Relaxed structures: P42/mnm MoO2(100) on I4/mcm W2B(101)

6 cells of MoO2(100) on 4 of W2B(101), with [001] along [010]; the film is strained by +2.4% and −0.9% in the plane and −0.7% along its normal. The learned potential PET-MAD placed the film on the substrate, for up to three pairs of terminations. DFT then relaxed up to 6 Å on each side of the interface, with the rest of the substrate held and the rest of the film rigid, and the same atoms of each slab alone.

The interface (28 B, 30 Mo, 60 O and 56 W atoms), relaxed in r2SCAN+rVV10:
174
Lattice="-3.3506 4.4143 0 -11.6313 -8.8286 0 0 0 38.4" pbc="T T F"
W -13.93 -4.921 7.023
W -9.347 -4.921 7.023
W -8.115 -0.507 7.023
W -3.532 -0.507 7.023
B -9.508 -7.204 7.132
B -8.275 -2.789 7.132
B -3.692 -2.789 7.132
B -2.46 1.625 7.132
W -11.761 -6.675 7.419
W -10.529 -2.26 7.419
W -5.946 -2.26 7.419
W -4.713 2.154 7.419
W -11.764 -4.295 8.573
W -7.181 -4.295 8.573
W -5.949 0.12 8.573
W -1.365 0.12 8.573
B -10.706 -8.083 8.998
B -9.473 -3.669 8.998
B -4.89 -3.669 8.998
B -3.658 0.745 8.998
W -9.537 -6.046 9.256
W -8.304 -1.631 9.256
W -3.721 -1.631 9.256
W -2.489 2.783 9.256
W -11.856 -6.682 10.472
W -10.623 -2.268 10.472
W -6.04 -2.268 10.472
W -4.807 2.146 10.472
B -10.701 -4.63 10.747
B -6.118 -4.63 10.747
B -4.886 -0.216 10.747
B -0.302 -0.216 10.747
W -12.975 -4.064 11.043
W -8.392 -4.064 11.043
W -7.16 0.35 11.043
W -2.577 0.35 11.043
W -9.609 -6.11 12.27
W -8.377 -1.695 12.27
W -3.793 -1.695 12.27
W -2.561 2.719 12.27
B -11.901 -5.554 12.558
B -7.317 -5.554 12.558
B -6.085 -1.14 12.558
B -1.502 -1.14 12.558
W -11.982 -7.911 12.846
W -10.749 -3.496 12.846
W -6.166 -3.496 12.846
W -4.934 0.918 12.846
W -13.048 -4.091 14.079
W -8.463 -4.118 14.083
W -7.24 0.288 14.082
W -2.662 0.31 14.086
B -13.073 -6.423 14.27
B -8.496 -6.443 14.321
B -2.712 -2.051 14.33
B -7.299 -2.057 14.374
W -10.799 -5.929 14.672
W -9.59 -1.497 14.659
W -5.022 -1.496 14.669
W -3.76 2.893 14.678
W -12.143 -7.94 15.81
W -10.86 -3.556 15.827
W -6.25 -3.553 15.85
W -5.051 0.884 15.881
B -9.839 -7.45 16.231
B -8.593 -3.005 16.178
B -4.026 -2.99 16.205
B -2.806 1.42 16.32
W -13.176 -5.398 16.427
W -8.57 -5.395 16.498
W -2.8 -0.958 16.452
W -7.373 -0.934 16.531
B -14.256 -3.9 17.607
W -10.896 -6.004 17.807
B -9.747 -3.887 17.806
W -9.63 -1.608 17.8
W -4.997 -1.505 17.824
B -3.74 0.69 17.755
W -3.922 2.979 17.84
B -5.101 -3.787 17.896
W -12.082 -3.427 18.244
W -7.456 -3.365 18.17
W -6.194 1.108 18.221
W -1.532 1.059 18.26
O -11.845 -6.709 19.519
O -4.088 -1.06 19.611
O -13.169 -4.356 19.7
O -9.353 -1.502 19.752
O -7.934 -4.05 19.898
O -5.687 1.173 20.019
Mo -3.667 0.87 20.144
Mo -5.981 -3.97 20.332
Mo -2.154 -1.159 20.34
Mo -11.375 -4.891 20.386
Mo -9.964 -6.936 20.486
Mo -7.62 -2.111 20.598
O -7.535 -0.217 21.316
O -1.971 0.627 21.261
O -3.728 2.717 21.294
O -9.716 -5.244 21.437
O -11.492 -3.009 21.375
O -5.827 -2.279 21.371
O -10.956 -7.944 21.901
O -12.484 -5.596 21.859
O -4.592 0.268 21.948
O -6.827 -4.829 21.976
O -8.682 -2.799 22.026
O -3.144 -2.003 21.995
Mo -2.615 3.436 22.727
Mo -12.689 -7.332 22.803
Mo -10.474 -2.192 22.817
Mo -6.4 0.546 22.775
Mo -8.569 -4.618 22.899
Mo -4.852 -1.417 22.875
O -10.347 -4.018 23.843
O -4.803 -3.3 23.812
O -0.963 -0.353 23.788
O -8.75 -6.306 23.908
O -6.567 -1.144 23.868
O -2.717 1.79 23.86
O -11.546 -6.62 24.252
O -13.177 -4.458 24.262
O -7.637 -3.728 24.332
O -9.335 -1.473 24.317
O -3.792 -0.764 24.344
O -5.441 1.422 24.294
Mo -9.813 -7.087 25.267
Mo -11.488 -4.88 25.267
Mo -5.936 -4.144 25.267
Mo -7.611 -1.937 25.267
Mo -2.059 -1.201 25.267
Mo -3.734 1.006 25.267
O -9.817 -5.355 26.341
O -11.493 -3.148 26.341
O -5.94 -2.412 26.341
O -7.615 -0.205 26.341
O -2.063 0.531 26.341
O -3.738 2.738 26.341
O -10.911 -7.924 26.683
O -12.586 -5.716 26.683
O -7.034 -4.981 26.683
O -8.709 -2.774 26.683
O -3.156 -2.038 26.683
O -4.832 0.169 26.683
Mo -12.602 -7.466 27.669
Mo -14.277 -5.259 27.669
Mo -8.725 -4.523 27.669
Mo -10.4 -2.316 27.669
Mo -4.848 -1.58 27.669
Mo -6.523 0.627 27.669
O -8.712 -6.255 28.817
O -10.388 -4.048 28.817
O -4.835 -3.312 28.817
O -6.511 -1.105 28.817
O -0.958 -0.369 28.817
O -2.633 1.838 28.817
O -11.552 -6.672 29.226
O -13.227 -4.465 29.226
O -7.675 -3.729 29.226
O -9.35 -1.522 29.226
O -3.797 -0.787 29.226
O -5.473 1.421 29.226
Mo -9.796 -7.08 30.073
Mo -11.472 -4.872 30.073
Mo -5.919 -4.137 30.073
Mo -7.595 -1.929 30.073
Mo -2.042 -1.194 30.073
Mo -3.717 1.013 30.073
O -10.483 -5.86 31.379
O -12.158 -3.652 31.379
O -6.606 -2.917 31.379
O -8.281 -0.71 31.379
O -2.729 0.026 31.379
O -4.404 2.233 31.379

The strained slab of P42/mnm MoO2(100) alone (30 Mo and 60 O atoms), relaxed in r2SCAN+rVV10:
90
Lattice="-3.3506 4.4143 0 -11.6313 -8.8286 0 0 0 25.6" pbc="T T F"
O -10.853 -6.13 6.762
O -12.605 -3.88 6.772
O -6.99 -3.181 6.764
O -8.716 -0.946 6.771
O -3.165 -0.211 6.773
O -4.79 1.967 6.766
Mo -11.448 -4.79 8.006
Mo -7.544 -1.826 8.034
Mo -1.991 -1.091 8.035
Mo -9.809 -7.023 8.124
Mo -5.956 -4.099 8.098
Mo -3.755 1.049 8.099
O -9.642 -5.145 8.767
O -11.306 -2.956 8.761
O -5.728 -2.249 8.766
O -7.464 0.036 8.761
O -1.912 0.772 8.763
O -3.526 2.899 8.768
O -12.448 -5.55 9.34
O -8.576 -2.609 9.325
O -3.013 -1.867 9.338
O -10.901 -7.852 9.397
O -7.019 -4.906 9.412
O -4.828 0.235 9.402
Mo -12.646 -7.248 10.428
Mo -14.139 -5.282 10.426
Mo -8.771 -4.305 10.425
Mo -10.262 -2.337 10.425
Mo -4.708 -1.605 10.426
Mo -6.567 0.846 10.427
O -8.68 -6.165 11.346
O -6.474 -1.012 11.339
O -0.925 -0.279 11.338
O -10.432 -4.017 11.444
O -4.881 -3.284 11.448
O -2.681 1.865 11.447
O -11.504 -6.548 11.809
O -13.158 -4.368 11.809
O -7.632 -3.592 11.806
O -9.27 -1.437 11.807
O -3.721 -0.699 11.809
O -5.431 1.556 11.807
Mo -9.805 -7.018 12.849
Mo -11.48 -4.811 12.849
Mo -5.928 -4.075 12.849
Mo -7.603 -1.868 12.849
Mo -2.051 -1.133 12.849
Mo -3.726 1.075 12.849
O -9.809 -5.287 13.923
O -11.485 -3.079 13.923
O -5.932 -2.344 13.923
O -7.608 -0.137 13.923
O -2.055 0.599 13.923
O -3.731 2.806 13.923
O -10.903 -7.855 14.265
O -12.578 -5.648 14.265
O -7.026 -4.912 14.265
O -8.701 -2.705 14.265
O -3.148 -1.969 14.265
O -4.824 0.238 14.265
Mo -12.594 -7.397 15.251
Mo -14.27 -5.19 15.251
Mo -8.717 -4.455 15.251
Mo -10.392 -2.247 15.251
Mo -4.84 -1.512 15.251
Mo -6.515 0.695 15.251
O -8.704 -6.186 16.399
O -10.38 -3.979 16.399
O -4.827 -3.244 16.399
O -6.503 -1.036 16.399
O -0.95 -0.301 16.399
O -2.626 1.906 16.399
O -11.544 -6.604 16.808
O -13.219 -4.396 16.808
O -7.667 -3.661 16.808
O -9.342 -1.454 16.808
O -3.79 -0.718 16.808
O -5.465 1.489 16.808
Mo -9.788 -7.011 17.655
Mo -11.464 -4.804 17.655
Mo -5.911 -4.068 17.655
Mo -7.587 -1.861 17.655
Mo -2.034 -1.125 17.655
Mo -3.709 1.082 17.655
O -10.475 -5.791 18.961
O -12.15 -3.584 18.961
O -6.598 -2.848 18.961
O -8.273 -0.641 18.961
O -2.721 0.095 18.961
O -4.396 2.302 18.961
